Relaxed surfaces of Gd2Cu2Tl (P4/mbm)

Miller indices refer to the conventional cell with roughly a = 7.5 Å, c = 3.8 Å. A slab's termination, or an adsorbate's site, needn't be the most stable one. Unless it was free, the lattice is the bulk crystal's, which may come from another functional.

A (201) slab (16 Cu, 16 Gd and 8 Tl atoms, net moment 122.6 μB), relaxed in r2SCAN:
40
Lattice="7.5297 0 0 0 10.761 0 0 0 24.708" pbc="T T F"
Cu 4.769 3.546 7.942
Cu 6.526 8.927 7.942
Gd 5.012 0.639 8.021
Gd 6.282 6.02 8.021
Tl 7.515 2.89 8.391
Tl 3.779 8.27 8.391
Gd 2.424 5.179 8.719
Gd 1.341 10.56 8.719
Cu 2.784 2.342 8.79
Cu 0.98 7.722 8.79
Cu 6.655 0.749 10.329
Cu 4.64 6.13 10.329
Gd 4.998 3.195 10.674
Gd 6.297 8.576 10.674
Tl 3.8 0.047 10.991
Tl 7.495 5.427 10.991
Gd 1.335 2.4 11.421
Gd 2.43 7.781 11.421
Cu 2.87 4.91 11.605
Cu 0.894 10.291 11.605
Cu 6.635 3.44 13.103
Cu 4.659 8.821 13.103
Gd 6.195 0.57 13.287
Gd 5.099 5.95 13.287
Tl 3.73 2.923 13.717
Tl 0.035 8.304 13.717
Gd 1.233 5.155 14.034
Gd 2.532 10.536 14.034
Cu 0.875 2.221 14.379
Cu 2.89 7.601 14.379
Cu 4.745 0.628 15.918
Cu 6.549 6.009 15.918
Gd 6.189 3.171 15.989
Gd 5.106 8.552 15.989
Tl 0.014 0.08 16.317
Tl 3.75 5.46 16.317
Gd 2.517 2.331 16.687
Gd 1.247 7.711 16.687
Cu 1.004 4.804 16.766
Cu 2.761 10.184 16.766

A (211) slab (20 Cu, 20 Gd and 10 Tl atoms, net moment 153.4 μB), relaxed in r2SCAN with the first 17 atoms held:
50
Lattice="8.4541 0 0 -3.4955 10.1775 0 0 0 27.219" pbc="T T F"
Tl 3.211 6.91 11.93
Cu 5.743 1.439 12.819
Gd 5.252 4.343 12.756
Cu -1.105 8.983 12.9
Gd 4.523 9.782 13.141
Tl -0.142 2.973 13.197
Gd 0.151 6.341 13.253
Cu 5.779 7.14 13.493
Gd 2.917 1.603 13.638
Cu 2.426 4.507 13.574
Tl 1.463 9.213 14.463
Gd 3.504 6.647 15.289
Cu 0.642 1.109 15.433
Cu 3.996 3.742 15.352
Gd 6.271 1.908 15.674
Tl 6.564 5.276 15.73
Gd -1.597 8.645 15.786
Gd -3.16 9.996 7.835
Cu 5.767 7.156 7.926
Cu 2.395 4.394 8.03
Gd -0.481 5.192 8.143
Tl -0.141 8.576 8.155
Gd 3.637 1.703 8.251
Cu 0.841 2.582 8.44
Cu 2.362 10.026 8.54
Gd 2.925 7.191 8.604
Tl 4.964 4.591 9.275
Gd 6.992 2.033 10.2
Cu 0.641 6.676 10.319
Cu 4.02 9.307 10.26
Gd -2.203 7.464 10.645
Tl 1.637 0.636 10.696
Gd 1.892 4.038 10.739
Cu -0.915 4.821 10.931
Cu 4.184 2.192 11.016
Gd 1.189 9.471 11.145
Gd 1.145 3.92 16.091
Cu 4.035 9.451 16.077
Cu 0.675 6.825 16.163
Tl 3.208 1.358 17.143
Gd 1.763 8.919 17.79
Cu 2.304 6.031 17.929
Cu -1.03 3.329 18.06
Gd 4.562 4.216 18.192
Tl 4.825 7.508 18.214
Gd 0.219 0.734 18.298
Cu 5.802 1.546 18.354
Cu -1.088 8.941 18.48
Gd -0.582 6.092 18.619
Tl 1.532 3.633 19.244

A (210) slab (16 Cu, 16 Gd and 8 Tl atoms, net moment 122.5 μB), relaxed in r2SCAN with the first 15 atoms held:
40
Lattice="3.8439 0 0 0 16.8369 0 0 0 28.4555" pbc="T T F"
Gd 1.922 3.293 12.155
Gd 1.922 10.688 12.667
Tl 0 13.47 12.741
Gd 1.922 16.251 12.816
Gd 1.922 6.809 13.327
Cu 0 4.657 13.923
Cu 0 8.92 14.031
Tl 0 1.684 14.425
Cu 0 11.284 14.819
Cu 0 15.547 14.926
Gd 1.922 13.395 15.522
Gd 1.922 3.953 16.034
Tl 0 6.735 16.108
Gd 1.922 9.516 16.183
Gd 1.922 0.075 16.695
Tl 0 15.059 7.868
Cu 0 7.851 7.988
Cu 0 12.303 8.24
Gd 1.922 9.898 8.775
Gd 1.922 0.672 9.22
Tl 0 3.423 9.418
Gd 1.922 6.151 9.398
Gd 1.922 13.465 10.046
Cu 0 11.253 10.478
Cu 0 15.684 10.656
Tl 0 8.367 11.111
Cu 0 1.189 11.373
Cu 0 5.461 11.515
Cu 0 14.753 17.336
Cu 0 2.174 17.427
Tl 0 11.848 17.722
Cu 0 4.511 18.265
Cu 0 8.854 18.292
Gd 1.922 6.662 18.861
Gd 1.922 2.648 19.481
Gd 1.922 14.063 19.463
Tl 0 16.785 19.454
Gd 1.922 10.298 20.01
Cu 0 8.122 20.604
Cu 0 12.324 20.831

A (110) slab (8 Cu, 8 Gd and 4 Tl atoms, net moment 62.2 μB), relaxed in r2SCAN with the first 9 atoms held:
20
Lattice="3.8439 0 0 0 10.6486 0 0 0 25.4213" pbc="T T F"
Cu 0 1.416 11.161
Cu 0 3.908 11.161
Gd 1.922 6.133 11.161
Gd 1.922 9.84 11.161
Cu 0 7.986 12.407
Gd 1.922 2.662 13.014
Tl 0 0 13.823
Tl 0 5.324 13.823
Gd 1.922 7.986 14.632
Gd 1.922 7.986 7.798
Tl 0 5.356 8.547
Tl 0 10.617 8.547
Gd 1.922 2.662 9.243
Cu 0 7.986 9.898
Cu 0 2.662 15.223
Gd 1.922 0.773 16.452
Gd 1.922 4.552 16.452
Cu 0 6.796 16.486
Cu 0 9.177 16.486
Cu 0 2.662 17.657

A (310) slab (20 Cu, 20 Gd and 10 Tl atoms, net moment 152.9 μB), relaxed in r2SCAN:
50
Lattice="3.8439 0 0 0 23.811 0 0 0 26.171" pbc="T T F"
Cu 0 21.319 7.614
Gd 1.922 13.975 7.953
Cu 0 7.499 8.182
Gd 1.922 9.862 8.169
Tl 0 16.664 8.349
Cu 0 1.965 8.41
Tl 0 4.736 8.444
Gd 1.922 23.273 8.583
Gd 1.922 19.385 8.68
Cu 0 11.948 8.881
Cu 0 14.178 10.043
Gd 1.922 6.831 10.265
Cu 0 0.559 10.45
Gd 1.922 2.811 10.39
Cu 0 18.417 10.681
Tl 0 21.379 10.671
Tl 0 9.538 10.817
Gd 1.922 16.171 11.093
Gd 1.922 12.247 11.183
Cu 0 4.831 11.423
Cu 0 7.055 12.514
Gd 1.922 23.454 12.524
Gd 1.922 19.518 12.664
Cu 0 17.321 12.956
Tl 0 2.381 13.085
Tl 0 14.287 13.085
Cu 0 11.252 13.215
Gd 1.922 9.055 13.507
Gd 1.922 5.119 13.646
Cu 0 21.518 13.657
Cu 0 23.742 14.748
Gd 1.922 16.326 14.988
Gd 1.922 12.402 15.078
Tl 0 19.035 15.354
Tl 0 7.194 15.5
Cu 0 10.156 15.49
Cu 0 4.203 15.721
Gd 1.922 1.951 15.781
Gd 1.922 21.743 15.906
Cu 0 14.395 16.128
Cu 0 16.625 17.29
Gd 1.922 9.188 17.491
Gd 1.922 5.301 17.588
Tl 0 0.026 17.727
Cu 0 2.797 17.761
Tl 0 11.909 17.822
Gd 1.922 18.711 18.002
Cu 0 21.074 17.989
Gd 1.922 14.598 18.218
Cu 0 7.255 18.557

A (221) slab (20 Cu, 20 Gd and 10 Tl atoms, net moment 153.5 μB), relaxed in r2SCAN with the first 19 atoms held:
50
Lattice="10.761 0 0 5.4923 9.2538 0 0 0 25.7277" pbc="T T F"
Cu 11.266 3.351 11.332
Gd 10.193 0.607 11.402
Gd 8.359 3.829 11.402
Cu 7.286 1.085 11.472
Gd 2.979 4.759 12.067
Tl 2.522 1.436 12.496
Cu 5.885 4.98 12.496
Tl 10.649 6.063 12.496
Cu 4.652 7.146 12.496
Gd 7.559 7.367 12.926
Cu 8.52 1.787 13.521
Gd 5.613 2.265 13.591
Gd 12.939 8.298 13.591
Cu 10.033 8.775 13.661
Gd 10.993 3.196 14.256
Cu 3.139 3.417 14.685
Tl 7.903 4.5 14.685
Cu 12.667 5.582 14.685
Tl 16.03 9.126 14.685
Gd 8.377 7.833 7.834
Tl 8.054 4.542 8.242
Tl 16.143 9.235 8.242
Cu 4.633 0.959 8.297
Cu 11.316 8.122 8.297
Gd 7.609 1.269 8.57
Cu 10.009 2.635 9.229
Gd 2.161 2.154 9.283
Cu 3.181 4.875 9.324
Gd 11.082 5.385 9.283
Gd 5.708 6.313 9.861
Tl 5.316 3.047 10.154
Tl 13.46 7.643 10.154
Cu 8.643 6.555 10.318
Cu 7.413 8.714 10.318
Gd 10.32 8.939 10.757
Gd 4.83 5.813 15.077
Cu 5.792 0.234 15.779
Gd 2.888 0.742 15.758
Gd 10.238 6.732 15.758
Cu 7.285 7.211 15.831
Gd 8.253 1.636 16.456
Tl 5.231 2.939 16.829
Tl 13.324 7.625 16.829
Cu 11.189 1.902 16.859
Cu 9.98 4.025 16.859
Gd 12.905 4.284 17.221
Gd 7.46 5.145 17.804
Cu 8.496 7.901 17.837
Gd 5.598 8.416 17.804
Cu 4.644 5.708 17.854

A (100) slab (8 Cu, 8 Gd and 4 Tl atoms, net moment 60.8 μB), relaxed in r2SCAN:
20
Lattice="3.8439 0 0 0 7.5297 0 0 0 29.2955" pbc="T T F"
Gd 1.922 6.089 7.846
Cu 0 0.934 8.16
Tl 0 3.676 8.952
Cu 0 6.648 9.832
Gd 1.922 1.319 10.311
Gd 1.922 5.119 11.458
Cu 0 2.907 11.86
Tl 0 0.041 12.784
Cu 0 4.67 13.631
Gd 1.922 2.481 14.073
Gd 1.922 6.246 15.223
Cu 0 0.905 15.664
Tl 0 3.806 16.511
Cu 0 6.672 17.436
Gd 1.922 1.354 17.837
Gd 1.922 5.084 18.985
Cu 0 2.883 19.463
Tl 0 7.441 20.344
Cu 0 4.699 21.135
Gd 1.922 2.324 21.45

A (211) slab (20 Cu, 20 Gd and 10 Tl atoms, net moment 153 μB), relaxed in r2SCAN with the first 18 atoms held:
50
Lattice="8.4541 0 0 -3.4955 10.1775 0 0 0 28.9338" pbc="T T F"
Tl 4.959 4.607 12.756
Gd 7 2.04 13.581
Cu 3.996 9.313 13.645
Cu 0.642 6.68 13.726
Tl 1.605 0.67 14.022
Gd -2.183 7.479 13.966
Gd 1.899 4.038 14.078
Cu -0.927 4.837 14.319
Cu 4.174 2.204 14.4
Gd 1.17 9.477 14.463
Tl 3.211 6.91 15.289
Gd 5.252 4.343 16.114
Cu 5.743 1.439 16.178
Cu -1.105 8.983 16.259
Gd 4.523 9.782 16.499
Tl -0.142 2.973 16.555
Gd 0.151 6.341 16.611
Cu 5.779 7.14 16.852
Tl 4.926 10.17 7.984
Gd -1.405 7.729 8.658
Cu 4.106 2.128 8.874
Gd 1.22 2.928 8.918
Gd 1.883 9.605 9.022
Tl 1.62 6.336 9.057
Cu 2.503 0.332 9.157
Cu 4.142 7.77 9.293
Gd 4.646 4.912 9.486
Tl 6.691 2.255 10.148
Cu 2.373 4.379 11.135
Cu 5.77 7.004 11.072
Gd -3.15 9.891 11.141
Gd -0.471 5.159 11.398
Tl -0.057 8.505 11.502
Gd 3.629 1.722 11.554
Cu 0.815 2.543 11.732
Cu 2.443 10.088 11.829
Gd 2.957 7.177 11.968
Gd 2.944 1.614 17.043
Cu 2.392 4.484 16.986
Tl 1.433 9.249 17.946
Gd 3.487 6.713 18.481
Cu 0.606 1.006 18.768
Cu 3.922 3.942 18.925
Gd 6.17 1.966 18.966
Tl 6.523 5.263 19.101
Gd -1.525 8.577 19.062
Cu 3.983 9.452 19.218
Gd 0.993 3.739 19.399
Cu 0.783 6.582 19.49
Cu 2.734 5.396 20.738

A (320) slab (20 Cu, 20 Gd and 10 Tl atoms, net moment 154.4 μB), relaxed in r2SCAN with the first 21 atoms held:
50
Lattice="3.8439 0 0 0 27.1487 0 0 0 27.0437" pbc="T T F"
Gd 1.922 4.448 11.503
Tl 0 19.839 11.867
Gd 1.922 8.082 12.23
Gd 1.922 0.681 12.64
Cu 0 10.264 12.667
Cu 0 16.951 12.733
Tl 0 25.06 12.911
Cu 0 6.021 13.089
Cu 0 12.708 13.155
Gd 1.922 22.291 13.182
Gd 1.922 14.89 13.592
Tl 0 3.133 13.955
Gd 1.922 18.524 14.319
Gd 1.922 11.123 14.728
Cu 0 0.244 14.822
Cu 0 20.706 14.755
Tl 0 8.353 14.999
Cu 0 16.463 15.177
Cu 0 23.15 15.244
Gd 1.922 5.584 15.27
Gd 1.922 25.331 15.68
Tl 0 26.033 7.858
Cu 0 23.362 8.58
Gd 1.922 1.441 8.93
Tl 0 4.244 8.866
Cu 0 18.901 8.96
Gd 1.922 21.053 9.377
Tl 0 9.326 9.906
Gd 1.922 24.74 10.245
Cu 0 6.545 10.517
Gd 1.922 17.363 10.539
Cu 0 26.989 10.58
Tl 0 14.637 10.858
Cu 0 22.592 10.928
Gd 1.922 11.911 11.019
Cu 0 2.246 11.05
Tl 0 13.626 15.967
Gd 1.922 1.835 16.391
Gd 1.922 21.462 16.734
Cu 0 3.994 16.882
Cu 0 10.768 16.911
Tl 0 18.784 17.067
Cu 0 26.922 17.244
Cu 0 6.493 17.362
Gd 1.922 16.081 17.385
Gd 1.922 8.684 17.745
Gd 1.922 12.404 18.442
Gd 1.922 4.935 18.712
Cu 0 14.529 18.954
Cu 0 10.337 19.303

A (320) slab (20 Cu, 20 Gd and 10 Tl atoms, net moment 153.9 μB), relaxed in r2SCAN with the first 21 atoms held:
50
Lattice="3.8439 0 0 0 27.1487 0 0 0 27.0437" pbc="T T F"
Gd 1.922 4.448 11.503
Tl 0 19.839 11.867
Gd 1.922 8.082 12.23
Gd 1.922 0.681 12.64
Cu 0 10.264 12.667
Cu 0 16.951 12.733
Tl 0 25.06 12.911
Cu 0 6.021 13.089
Cu 0 12.708 13.155
Gd 1.922 22.291 13.182
Gd 1.922 14.89 13.592
Tl 0 3.133 13.955
Gd 1.922 18.524 14.319
Gd 1.922 11.123 14.728
Cu 0 0.244 14.822
Cu 0 20.706 14.755
Tl 0 8.353 14.999
Cu 0 16.463 15.177
Cu 0 23.15 15.244
Gd 1.922 5.584 15.27
Gd 1.922 25.331 15.68
Tl 0 26.013 7.832
Cu 0 23.352 8.574
Gd 1.922 1.297 9.043
Cu 0 18.91 8.967
Gd 1.922 21.056 9.368
Tl 0 9.404 9.912
Gd 1.922 24.719 10.247
Gd 1.922 17.364 10.535
Cu 0 6.693 10.641
Cu 0 26.952 10.618
Tl 0 14.657 10.854
Cu 0 22.588 10.928
Cu 0 2.27 10.991
Gd 1.922 11.944 11.017
Tl 0 13.621 15.971
Gd 1.922 1.861 16.316
Gd 1.922 21.452 16.737
Cu 0 4.042 16.824
Cu 0 10.748 16.909
Tl 0 18.781 17.067
Cu 0 27.112 17.31
Cu 0 6.457 17.395
Gd 1.922 16.077 17.389
Gd 1.922 8.647 17.743
Gd 1.922 12.385 18.447
Gd 1.922 4.831 18.852
Cu 0 14.51 18.936
Tl 0 2.123 19.048
Cu 0 10.299 19.294

A (001) slab (12 Cu, 12 Gd and 6 Tl atoms, net moment 93 μB), relaxed in r2SCAN with the first 10 atoms held:
30
Lattice="7.5297 0 0 0 7.5297 0 0 0 24.9898" pbc="T T F"
Gd 2.454 1.31 11.534
Gd 6.219 2.454 11.534
Gd 1.31 5.075 11.534
Gd 5.075 6.219 11.534
Tl 0 0 13.456
Cu 4.646 0.881 13.456
Cu 0.881 2.884 13.456
Tl 3.765 3.765 13.456
Cu 6.649 4.646 13.456
Cu 2.884 6.649 13.456
Gd 2.451 1.314 7.783
Gd 6.216 2.451 7.783
Gd 1.314 5.078 7.783
Gd 5.078 6.216 7.783
Tl 0 0 9.47
Tl 3.765 3.765 9.47
Cu 4.646 0.881 9.594
Cu 0.881 2.884 9.594
Cu 6.648 4.646 9.594
Cu 2.884 6.648 9.594
Gd 2.452 1.312 15.391
Gd 6.217 2.452 15.391
Gd 1.312 5.077 15.391
Gd 5.077 6.217 15.391
Tl 0 0 17.209
Tl 3.765 3.765 17.209
Cu 4.659 0.895 17.265
Cu 0.895 2.87 17.265
Cu 6.635 4.659 17.265
Cu 2.87 6.635 17.265

A (301) slab (20 Cu, 20 Gd and 10 Tl atoms, net moment 153.4 μB), relaxed in r2SCAN:
50
Lattice="7.5297 0 0 0 13.7724 0 0 0 26.3126" pbc="T T F"
Cu 4.851 10.334 7.977
Tl 7.493 9.687 8.538
Gd 2.337 11.969 8.521
Gd 5.019 7.456 8.584
Cu 6.527 4.962 8.938
Cu 2.82 9.292 9.006
Gd 1.35 6.759 9.432
Tl 3.771 4.469 9.509
Gd 6.233 2.099 9.595
Cu 4.661 13.323 9.765
Cu 0.956 3.97 10.042
Gd 2.464 1.487 10.46
Tl 7.459 12.884 10.478
Gd 5.019 10.552 10.681
Cu 6.655 8.073 10.819
Cu 2.849 12.452 11.236
Tl 3.807 7.528 11.593
Gd 1.347 9.937 11.555
Gd 6.3 5.261 11.679
Cu 4.647 2.814 11.849
Cu 0.899 7.139 12.294
Tl 0.008 2.273 12.588
Gd 2.439 4.632 12.579
Gd 5.078 0.007 12.663
Cu 6.663 11.321 12.98
Cu 2.898 1.816 13.333
Gd 1.313 13.129 13.649
Gd 6.204 8.505 13.733
Tl 3.773 10.863 13.724
Cu 4.663 5.998 14.019
Cu 0.883 10.323 14.464
Gd 2.535 7.875 14.633
Tl 0.042 5.609 14.719
Gd 5.111 3.2 14.757
Cu 6.614 0.685 15.076
Cu 2.89 5.063 15.493
Gd 1.254 2.584 15.631
Tl 3.694 0.252 15.835
Gd 6.229 11.65 15.853
Cu 4.72 9.167 16.271
Cu 0.896 13.586 16.548
Gd 2.468 11.038 16.718
Tl 0.007 8.668 16.803
Gd 5.115 6.377 16.881
Cu 6.585 3.845 17.306
Cu 2.762 8.175 17.375
Gd 1.254 5.68 17.728
Gd 6.102 1.167 17.792
Tl 3.728 3.449 17.774
Cu 1.086 2.802 18.335
